Relaxed structures from a DFT study of an N vacancy near the interface of Si3N4 on Si(001)

They can include metastable forms and reference structures, such as a clean host or a free molecule. Learned potentials proposed many of the starting structures, and made any amorphous part.

A periodic cell (H36N143Si326, net moment 1 μB), relaxed in HSE06:
505
Lattice="11.5491 11.5491 0 -11.5491 11.5491 0 0.5542 0.4135 28.1478" pbc="T T T"
Si 6.553 8.946 0.032
H -4.324 14.113 -0.001
N -4.668 15.077 0.05
N 6.87 15.082 0.038
N -0.125 5.017 0.1
Si -4.989 8.925 0.055
N 6.544 10.633 0.121
N -0.138 16.559 0.115
H 0.099 5.993 0.247
N -4.974 10.603 0.21
H 0.094 17.532 0.265
N -7.494 15.475 0.471
N 4.041 15.495 0.468
N 4.151 11.777 0.573
N -7.404 11.735 0.657
Si -1.816 11.99 0.841
Si 9.703 12.004 0.803
Si -1.615 4.554 0.973
Si -1.831 8.464 0.969
Si -1.626 16.101 0.984
Si -1.837 20.021 0.964
Si 2.487 15.01 1.145
Si 2.495 3.461 1.153
Si 2.544 11.52 1.235
Si -5.896 15.34 1.226
Si 5.643 15.349 1.214
Si -9.025 11.508 1.283
Si 2.822 7.719 1.352
Si 5.637 11.411 1.41
Si 2.817 19.266 1.366
Si -5.906 11.384 1.478
Si -6.339 7.82 1.574
Si 5.216 7.829 1.559
Si -1.583 2.368 2.218
Si -1.576 13.916 2.233
Si 2.133 5.656 2.353
Si -1.771 6.383 2.375
Si 2.125 17.201 2.357
Si -1.777 17.938 2.377
Si -5.661 5.797 2.521
Si -1.913 10.189 2.5
Si 9.629 10.204 2.487
Si -5.659 17.351 2.517
Si -9.397 9.624 2.612
Si 2.166 9.638 2.583
Si -5.552 13.457 2.595
Si 5.991 13.463 2.575
Si -9.283 13.361 2.723
Si 2.27 13.354 2.707
Si 5.715 9.678 2.933
Si -5.833 9.647 2.977
Si 0.189 6.05 3.705
Si -3.508 13.705 3.737
Si 8.035 13.708 3.724
Si 0.183 17.6 3.708
Si 0.197 2.151 3.795
Si -3.668 6.044 3.775
Si 0.105 9.876 3.777
Si 0.208 13.701 3.798
Si -3.671 17.597 3.778
Si 0.088 21.425 3.785
Si 3.972 5.767 3.893
Si 3.968 17.312 3.896
Si -3.718 9.838 3.975
Si 7.823 9.848 3.957
Si -7.401 13.476 4.07
Si 4.148 13.475 4.058
Si -7.717 9.724 4.25
Si 3.842 9.734 4.225
Si -3.619 4.074 5.12
Si 0.18 4.108 5.118
Si 0.173 7.92 5.147
Si -3.618 15.625 5.124
Si 0.184 15.658 5.121
Si 0.162 0.224 5.2
Si 7.853 7.885 5.245
Si -3.652 11.814 5.237
Si 0.167 11.771 5.198
Si 7.894 11.818 5.228
Si 0.162 19.468 5.153
Si 3.953 7.697 5.318
Si -3.69 7.874 5.253
Si -7.5 15.474 5.31
Si 4.047 15.469 5.308
Si 3.947 19.235 5.332
Si -7.543 11.668 5.508
Si 4.007 11.669 5.498
Si -1.723 4.055 6.522
Si -1.721 15.605 6.524
Si 2.064 4.03 6.566
Si -5.618 7.831 6.604
Si 2.027 7.843 6.614
Si 5.93 7.838 6.601
Si -1.733 7.851 6.56
Si -1.736 11.725 6.607
Si 9.807 11.727 6.605
Si -5.527 15.579 6.566
Si 2.065 15.58 6.569
Si 6.021 15.576 6.563
Si -1.744 19.404 6.56
Si 2.018 19.39 6.621
Si -5.534 11.732 6.694
Si 6.014 11.734 6.688
Si -9.538 11.752 6.693
Si 2.015 11.751 6.69
Si -1.739 2.148 7.921
Si -1.735 5.943 7.942
Si -1.737 13.697 7.921
Si -1.739 17.495 7.942
Si 2.038 2.153 7.99
Si -5.581 5.926 7.963
Si 2.058 5.93 7.96
Si 5.968 5.931 7.961
Si -9.482 9.766 7.976
Si -5.576 9.75 7.978
Si -1.739 9.763 7.954
Si 2.071 9.765 7.973
Si 5.973 9.755 7.976
Si 9.805 9.767 7.954
Si -5.572 13.695 7.984
Si 2.04 13.701 7.989
Si 5.977 13.694 7.983
Si 2.054 17.478 7.966
Si -3.662 5.945 9.314
Si 0.167 5.927 9.335
Si 4.01 5.957 9.286
Si -3.662 9.734 9.34
Si 0.173 9.74 9.349
Si 7.884 9.739 9.341
Si -7.53 9.771 9.305
Si 4.02 9.774 9.305
Si -7.542 13.703 9.296
Si -3.64 13.699 9.318
Si 0.139 13.698 9.349
Si 4.008 13.703 9.297
Si 7.908 13.699 9.319
Si -3.663 17.497 9.315
Si 0.162 17.481 9.339
Si 4.009 17.503 9.287
Si 0.136 2.149 9.35
Si 0.167 21.294 9.351
Si -7.533 11.731 10.592
Si -3.656 11.73 10.599
Si 0.173 11.72 10.619
Si 4.018 11.733 10.596
Si 7.89 11.732 10.604
Si 11.714 11.723 10.625
Si -3.67 4.065 10.718
Si 0.167 4.059 10.742
Si 3.998 4.071 10.68
Si -3.676 7.815 10.74
Si 0.184 7.812 10.741
Si 4.016 7.847 10.698
Si 7.871 7.82 10.74
Si -3.669 15.615 10.714
Si 0.169 15.61 10.739
Si 3.999 15.618 10.682
Si 0.18 19.368 10.744
Si 4.015 19.393 10.698
Si -5.598 11.767 11.915
Si 5.949 11.772 11.923
Si -1.744 11.666 11.953
Si 9.797 11.673 11.965
Si -9.447 11.752 11.952
Si 2.105 11.752 11.956
Si -5.635 15.636 12.04
Si 5.914 15.633 12.045
Si -1.751 4.071 12.089
Si 2.109 4.081 12.094
Si -5.631 7.824 12.097
Si -1.745 7.775 12.097
Si 2.121 7.83 12.12
Si 5.917 7.832 12.098
Si -1.749 15.624 12.082
Si 2.11 15.628 12.095
Si -1.75 19.339 12.102
Si 2.119 19.378 12.119
Si -1.726 13.606 13.243
Si 2.145 2.102 13.345
Si -1.74 9.749 13.335
Si -5.57 9.865 13.27
Si 2.075 9.855 13.33
Si 5.977 9.871 13.278
Si 9.807 13.609 13.264
Si -5.664 13.673 13.301
Si 5.883 13.675 13.315
Si 2.075 21.404 13.325
Si 9.796 9.761 13.353
Si 2.149 13.652 13.35
Si -1.745 5.916 13.59
Si 2.139 5.932 13.6
Si 5.88 5.916 13.555
Si -1.741 17.474 13.581
Si 2.14 17.479 13.598
Si 5.883 17.46 13.561
Si -3.678 13.566 14.49
Si 7.856 13.575 14.526
Si 0.179 2.027 14.588
Si -3.67 9.717 14.649
Si -7.501 10.019 14.563
Si 4.046 10.024 14.57
Si 0.183 13.574 14.587
Si 7.864 9.744 14.677
Si 0.158 9.778 14.71
Si 0.159 21.329 14.709
Si -7.523 13.74 14.775
Si 4.025 13.742 14.791
Si -3.734 5.842 14.918
Si -3.729 17.408 14.899
Si 0.211 5.926 14.986
Si 0.212 17.475 14.981
Si 4.024 5.925 15.11
Si 4.024 17.471 15.11
Si -3.667 11.705 15.865
Si 7.851 11.729 15.92
Si -7.436 8.217 15.964
Si 4.104 8.224 15.973
Si 0.097 11.728 16.012
Si 11.647 11.729 16.012
Si -3.65 15.296 16.022
Si 0.17 3.791 16.094
Si -3.773 7.863 16.14
Si 7.769 7.872 16.143
Si -7.531 11.829 16.113
Si 4.012 11.831 16.129
Si 0.177 15.34 16.092
Si 7.866 15.29 16.081
Si 0.277 7.982 16.247
Si 0.284 19.529 16.241
Si -7.548 15.351 16.555
Si 3.998 15.356 16.573
H -1.945 9.806 17.136
H 9.615 9.812 17.115
Si -1.75 3.155 17.284
Si -1.815 8.316 17.318
Si -5.48 11.688 17.311
Si -1.863 12.227 17.265
Si 9.69 12.234 17.274
Si -1.746 14.7 17.269
Si -1.81 19.871 17.301
Si -5.644 8.529 17.446
Si 2.337 8.696 17.392
Si 6.032 11.715 17.385
Si -9.554 11.791 17.391
Si 1.987 11.793 17.399
Si 2.352 20.23 17.387
Si 5.898 8.544 17.452
Si -5.336 14.766 17.561
Si 1.81 3.308 17.726
Si 6.172 14.769 17.651
Si 1.813 14.861 17.732
N -5.445 10.137 18.13
N 6.085 10.143 18.16
N -9.44 10.247 18.243
N 2.096 10.256 18.26
N -5.144 13.091 18.337
N 1.623 1.642 18.469
N 2.756 7.465 18.549
N 6.284 13.108 18.461
N 1.624 13.196 18.475
N 2.77 18.985 18.54
N -5.905 7.39 18.731
N 5.641 7.409 18.738
H -5.155 6.719 18.85
H 6.377 6.716 18.826
H -4.715 10.103 18.85
N -4.869 15.918 18.842
N -1.741 3.992 18.876
N 1.328 4.52 18.934
H 0.034 7.205 18.903
H 6.816 10.1 18.878
N -1.741 15.549 18.856
N 6.654 15.883 18.95
N 1.339 16.07 18.945
H 0.039 18.749 18.879
N 3.99 5.14 19.365
Si 4.165 6.862 19.397
N -0.416 9.879 19.445
Si -1.615 11.147 19.383
Si 9.938 11.158 19.388
N 4.02 16.653 19.434
Si 4.176 18.388 19.404
N -0.412 21.44 19.425
Si 1.354 7.349 19.55
Si 1.357 18.889 19.53
Si -1.733 8.717 19.633
Si -3.326 15.65 19.635
Si -1.722 20.271 19.61
Si -3.318 4.068 19.676
Si -0.218 4.242 19.765
Si 1.245 10.149 19.799
Si -0.22 15.795 19.754
Si 1.249 21.701 19.774
Si 0.787 1.369 20.037
Si 0.781 12.917 20.038
Si -6.197 15.857 20.021
N -2.794 10.085 20.125
N 8.762 10.084 20.116
Si -5.127 13.258 20.083
Si 2.473 4.898 20.237
N -0.878 12.416 20.201
N 10.679 12.422 20.212
Si 6.419 13.251 20.222
Si 5.372 15.856 20.19
N -6.55 14.227 20.318
Si 2.472 16.452 20.26
H -1.495 13.199 20.378
H 10.06 13.199 20.41
N 1.639 20.287 20.539
N 1.643 8.737 20.569
N -3.779 14.223 20.577
N 7.831 14.178 20.625
N 0.514 2.924 20.661
N 5.105 14.262 20.704
N 0.484 14.469 20.654
N 1.753 6.332 20.814
N -9.951 11.536 20.788
N 1.592 11.542 20.803
N 1.74 17.888 20.811
H -7.531 10.219 20.885
H 3.992 10.252 20.896
N -2.26 7.782 21.015
H 6.139 8.681 21.044
N -2.243 19.324 20.984
N -3.145 5.055 21.088
H -5.449 8.766 21.135
N -3.165 16.623 21.063
N 4.167 7.15 21.18
N 4.154 18.724 21.179
N -0.591 5.066 21.276
N -0.611 16.61 21.262
N -5.599 12.213 21.431
Si 2.593 7.711 21.538
N 5.991 12.126 21.509
N -5.78 16.569 21.543
H -4.987 17.197 21.514
Si 2.577 19.275 21.524
H -5.023 5.787 21.61
Si 8.361 9.232 21.595
Si -3.198 9.261 21.621
Si -1.949 6.161 21.698
N 6.634 9.247 21.73
N 5.779 16.658 21.664
Si -1.954 17.71 21.674
N 3.11 4.343 21.771
N -4.92 9.347 21.782
N 3.087 15.929 21.808
N -7.545 10.423 21.882
N 3.99 10.413 21.903
Si -6.744 13.511 21.867
Si -0.333 15.027 22.036
Si 8.327 15.143 21.996
Si -3.292 15.158 21.969
Si -0.271 3.491 22.055
Si 4.319 5.653 22.165
Si -8.892 11.469 22.209
Si 2.643 11.483 22.234
Si 4.88 13.351 22.159
Si 4.281 17.254 22.208
Si 5.706 10.59 22.295
Si -5.86 10.709 22.305
N -8.364 13.112 22.328
N -1.74 2.777 22.387
N 3.164 13.133 22.364
N -1.814 14.33 22.366
H 0.081 8.692 22.477
H 0.053 20.302 22.474
Si 2.552 3.093 22.841
H -0.588 11.588 22.832
H 11.026 11.584 22.816
Si 2.49 14.665 22.829
N -0.235 19.519 23.046
N -0.228 7.931 23.069
N 2.42 8.068 23.124
N 2.415 19.637 23.11
N 0.864 3.055 23.231
N 8.979 9.555 23.225
N 0.803 14.603 23.207
N -2.578 9.572 23.252
N -2.272 6.433 23.425
N -2.261 17.979 23.406
N -3.598 15.39 23.688
N 8.016 15.361 23.705
Si -1.725 8.101 23.832
N 2.054 10.841 23.796
N -9.455 10.857 23.79
N 10.893 11.541 23.824
N -0.717 11.575 23.841
N 5.435 13.584 23.818
Si -1.726 19.646 23.819
N 4.275 5.901 23.876
N 8.228 12.504 23.871
Si -2.486 13.996 23.904
Si 9.123 13.967 23.907
N 4.214 17.497 23.913
Si 1.111 18.988 23.934
Si 1.131 7.391 23.95
N 6.06 10.828 24.006
N -5.604 10.982 24.04
N -3.421 12.561 23.953
N 1.434 5.75 24.099
N 1.362 17.347 24.105
H 4.429 7.949 24.228
H -7.099 7.963 24.248
Si -2.382 11.128 24.225
Si 9.231 11.088 24.186
Si 2.648 9.255 24.313
Si 2.666 20.818 24.3
N 3.214 3.454 24.355
Si 6.589 12.437 24.448
N 3.066 15.076 24.372
H 0.68 5.235 24.545
Si -3.155 5.331 24.481
H 0.601 16.835 24.538
Si -3.157 16.899 24.471
Si -5.08 12.578 24.603
Si 2.907 5.136 24.731
N 4.289 8.841 24.692
N -7.246 8.869 24.682
Si 2.827 16.751 24.75
Si 0.453 2.744 24.847
Si 0.764 11.553 24.776
Si 0.425 14.309 24.834
Si 0.807 23.102 24.777
N -4.513 6.289 24.892
N -4.496 17.872 24.887
Si 5.523 5.627 25.011
N -1.286 14.111 25.045
Si 5.485 17.189 25.018
N -1.252 2.525 25.072
Si -6.949 14.246 25.116
Si 4.453 14.341 25.066
N 1.4 8.426 25.328
Si -6.014 9.834 25.296
Si 5.554 9.778 25.287
N 1.406 20.005 25.315
N 1.317 1.491 25.545
N 1.27 13.043 25.536
N -1.451 19.961 25.544
N -1.456 8.408 25.555
N -6.256 15.672 25.789
N 5.22 15.688 25.787
N 0.415 4.086 25.907
N -2.757 10.844 25.896
N 8.803 10.839 25.858
N 0.395 15.641 25.91
N -2.425 4.892 26.012
N -2.441 16.457 26.006
N 0.338 10.714 26.149
N 0.349 22.277 26.15
N 6.571 12.558 26.191
Si -1.25 15.295 26.245
Si -1.229 3.735 26.252
N -4.569 8.847 26.284
N 6.979 8.842 26.287
Si 0.107 9.038 26.257
N -4.973 12.529 26.343
N 3.916 13.271 26.307
Si 0.113 20.602 26.252
Si -4.789 7.079 26.438
Si 6.768 7.077 26.446
Si -2.736 9.224 26.362
Si 8.818 9.228 26.354
N -7.605 13.262 26.388
N 2.854 5.279 26.47
N 4.751 10.577 26.529
N 2.81 16.885 26.491
N 5.198 6.499 26.556
N -6.797 10.556 26.596
N 5.185 18.068 26.562
Si 2.299 13.263 26.937
H -7.514 9.994 27.032
H 4.028 10.04 26.985
Si 7.994 11.937 27.037
Si 5.033 12.182 27.001
Si -9.235 13.261 26.97
Si 4.475 5.029 27.066
Si -3.537 11.911 27.12
Si -6.519 12.152 27.102
Si 4.437 16.612 27.071
Si 1.44 4.564 27.162
Si 1.419 16.117 27.167
H -1.287 3.251 27.633
H -1.334 14.791 27.618
Si -2.966 5.088 27.678
N -3.77 6.583 27.687
Si -2.966 16.639 27.682
N -3.77 18.134 27.701
Si 0.449 11.068 27.83
Si 0.443 22.628 27.831
N 9.025 12.872 27.91
N 2.066 14.726 27.94
N 2.063 3.177 27.96
N 0.051 9.247 28.024
N -9.522 11.882 28.027
N 2.034 11.882 27.994
N -2.497 12.86 27.958
N 0.044 20.806 28.019
H -3.169 7.313 28.058
H 2.997 8.312 28.069
N -2.706 8.98 28.067
N 8.837 8.998 28.061
H 7.765 14.53 28.133
H -3.173 18.865 28.076
H 2.991 19.87 28.084
